Relaxed structures: amorphous Bi69Al31 oxide

A learned potential made each cell by melting and quenching, and DFT then relaxed it at 0 K.

A cell of the glass, with its volume free (Al13Bi27O60), relaxed in r2SCAN+rVV10:
100
Lattice="11.6863 0 0 0 11.6863 0 0 0 11.6863" pbc="T T T"
O 10.334 6.734 0.183
O 10.68 2.07 0.412
O 3.683 5.263 0.376
Al 5.489 9.757 0.434
Bi 10.797 11.647 0.356
Bi 7.247 1.316 0.455
O 7.499 5.755 0.616
Bi 8.463 7.64 0.801
Bi 2.424 9.964 0.835
O 2.905 0.53 1.05
O 2.861 7.78 1.11
O 1.269 4.049 1.224
O 6.469 11.016 1.192
Al 11.603 2.95 1.629
Bi 0.102 5.977 1.59
Al 2.922 4.48 1.734
O 10.527 4.303 1.971
O 4.939 9.313 2.077
O 3.764 3.024 2.162
O 6.416 1.844 2.357
Bi 8.2 4.401 2.463
Bi 4.473 7.095 2.544
O 8.871 6.432 2.703
O 9.906 11.526 2.735
O 0.583 1.811 2.773
Al 6.001 10.502 2.851
Bi 2.673 1.172 3.032
Al 5.32 3.035 2.966
O 2.861 5.651 3.076
O 6.041 4.632 3.157
O 10.084 8.818 3.395
O 1.742 10.831 3.613
Bi 0.516 8.527 3.679
O 7.419 9.925 3.652
Al 9.106 10.252 3.69
O 3.182 8.347 3.953
O 4.936 11.305 4.024
Bi 10.961 0.752 4.389
O 9.426 2.17 4.421
O 5.038 2.542 4.66
O 8.4 4.791 4.692
O 11.323 6.73 4.689
O 5.046 6.705 4.823
Bi 9.137 6.979 4.767
Bi 3.159 10.173 5.112
Bi 6.437 1.009 5.157
O 9.563 10.747 5.347
Bi 5.987 4.761 5.526
Bi 3.049 6.673 5.513
O 1.197 9 5.634
O 0.196 3.872 6.026
Bi 9.324 3.393 6.169
Bi 6.116 8.455 6.547
O 7.192 2.799 6.607
O 9.71 5.807 6.702
O 3.939 4.995 6.79
O 6.949 6.515 6.77
O 3.794 8.292 6.803
Bi 1.523 2.468 6.907
Bi 0.135 5.864 6.864
Al 9.481 10.083 6.965
O 5.696 0.407 7.081
O 11.494 1.27 7.154
Al 0.714 9.156 7.31
O 10.71 8.93 7.419
O 8.072 9.144 7.452
O 1.493 10.588 7.911
O 9.314 11.371 8.186
O 1.457 7.905 8.368
Bi 6.477 1.779 8.509
O 1.629 3.809 8.528
Bi 8.485 6.574 8.503
Al 10.492 0.953 8.571
O 5.764 8.57 8.694
O 4.581 2.746 8.763
Bi 3.64 4.642 8.841
O 9.795 2.523 8.903
Bi 3.32 9.132 8.889
O 10.904 5.902 9.005
Al 1.346 11.312 9.512
O 2.712 0.66 9.644
Bi 7.884 10.082 9.574
O 6.256 5.897 9.748
O 11.5 0.376 9.892
O 8.577 4.74 9.902
O 3.809 7.289 10.096
Al 5.59 7.462 10.056
Bi 11.506 7.721 10.086
Bi 10.526 3.975 10.199
O 8.896 8.29 10.158
O 5.715 0.666 10.63
O 1.389 9.87 10.59
Al 7.073 4.804 10.873
Bi 3.883 1.734 10.959
O 1.157 6.39 11.175
O 4.046 10.03 11.206
O 8.969 11.198 11.206
O 6.481 3.249 11.288
O 6.303 8.397 11.371
Al 2.871 6.662 11.459

A cell of the glass, with its volume free (Al13Bi27O60), relaxed in r2SCAN+rVV10:
100
Lattice="11.5997 0 0 0 11.5997 0 0 0 11.5997" pbc="T T T"
Bi 6.253 1.713 0.087
O 4.767 0.099 0.476
Bi 6.541 5.561 0.676
Bi 11.087 5.49 0.967
O 4.453 2.749 1.109
Bi 6.796 9.016 1.218
Bi 3.075 1.152 1.284
O 0.997 2.817 1.269
Bi 2.915 4.552 1.258
O 10.55 7.531 1.405
Al 0.081 8.928 1.475
Bi 9.482 0.012 1.678
O 4.163 6.197 1.842
O 7.32 1.178 1.871
O 1.703 8.448 1.871
O 4.906 8.663 2.239
O 10.948 10.129 2.52
O 1.011 5.301 2.588
O 7.114 7.171 2.563
Bi 3.076 9.691 2.823
O 8.083 10.286 2.809
O 2.893 3.534 3.228
O 5.415 4.48 3.499
Bi 6.453 0.049 3.645
O 3.932 1.221 3.564
Bi 0.762 3.322 3.565
Bi 5.169 6.855 3.615
Bi 9.329 8.133 3.774
O 10.296 0.604 3.941
Bi 7.485 3.909 3.928
O 1.535 11.192 3.86
Al 4.506 2.985 3.984
O 10.432 6.188 4.179
Al 11.44 10.779 4.214
O 6.229 2.23 4.422
O 3.125 8.347 4.414
Bi 0.942 6.668 4.647
Al 2.713 0.595 4.677
O 11.202 9.003 4.752
O 9.444 3.409 5.164
O 5.806 9.487 5.24
O 7.767 0.125 5.395
O 1.729 1.861 5.422
O 1.414 4.564 5.389
O 7.194 5.111 5.66
O 4.099 3.089 5.811
O 8.604 8.221 5.796
Bi 9.655 1.274 5.881
O 3.498 11.236 5.933
O 11.36 11.253 6.063
Al 2.381 3.32 6.198
Bi 9.615 5.412 6.236
Bi 3.875 9.148 6.372
Bi 7.388 9.842 6.607
O 0.085 6.859 6.666
Bi 5.488 1.689 6.917
Bi 11.103 8.906 7.014
O 1.592 9.482 7.107
Al 6.605 4.852 7.33
Bi 1.409 0.049 7.391
O 6.699 3.147 7.717
O 10.766 4.349 7.755
O 1.981 3.164 7.931
O 5.134 5.614 7.86
O 5.476 9.624 8.119
O 11.286 1.586 8.161
O 7.946 5.557 8.319
Al 0.248 3.191 8.413
O 4.202 1.522 8.625
O 9.082 0.12 8.97
O 0.23 10.837 9.1
Al 4.22 5.492 9.33
Bi 0.816 6.066 9.288
Bi 6.418 7.721 9.307
O 0.111 8.11 9.315
O 8.144 9.108 9.255
Al 3.037 2.588 9.364
O 2.988 6.789 9.404
Al 10.666 0.534 9.455
Bi 9.025 4.192 9.58
Bi 4.544 10.798 9.836
O 3.597 4.058 10.015
Al 8.096 10.747 9.974
O 0.285 3.604 10.121
Al 0.864 9.544 10.078
O 6.568 11.557 10.172
O 10.167 5.881 10.336
O 2.542 9.539 10.486
O 2.2 1.666 10.645
O 5.221 6.15 10.66
Bi 9.698 8.159 10.749
O 5.26 8.907 10.806
O 10.89 1.166 11.065
Al 0.609 2.284 11.237
O 7.741 4.097 11.32
O 7.553 7.29 11.374
Bi 3.345 7.727 11.404
O 1.144 6.208 11.469
O 11.48 9.581 11.499
O 8.72 10.293 11.591
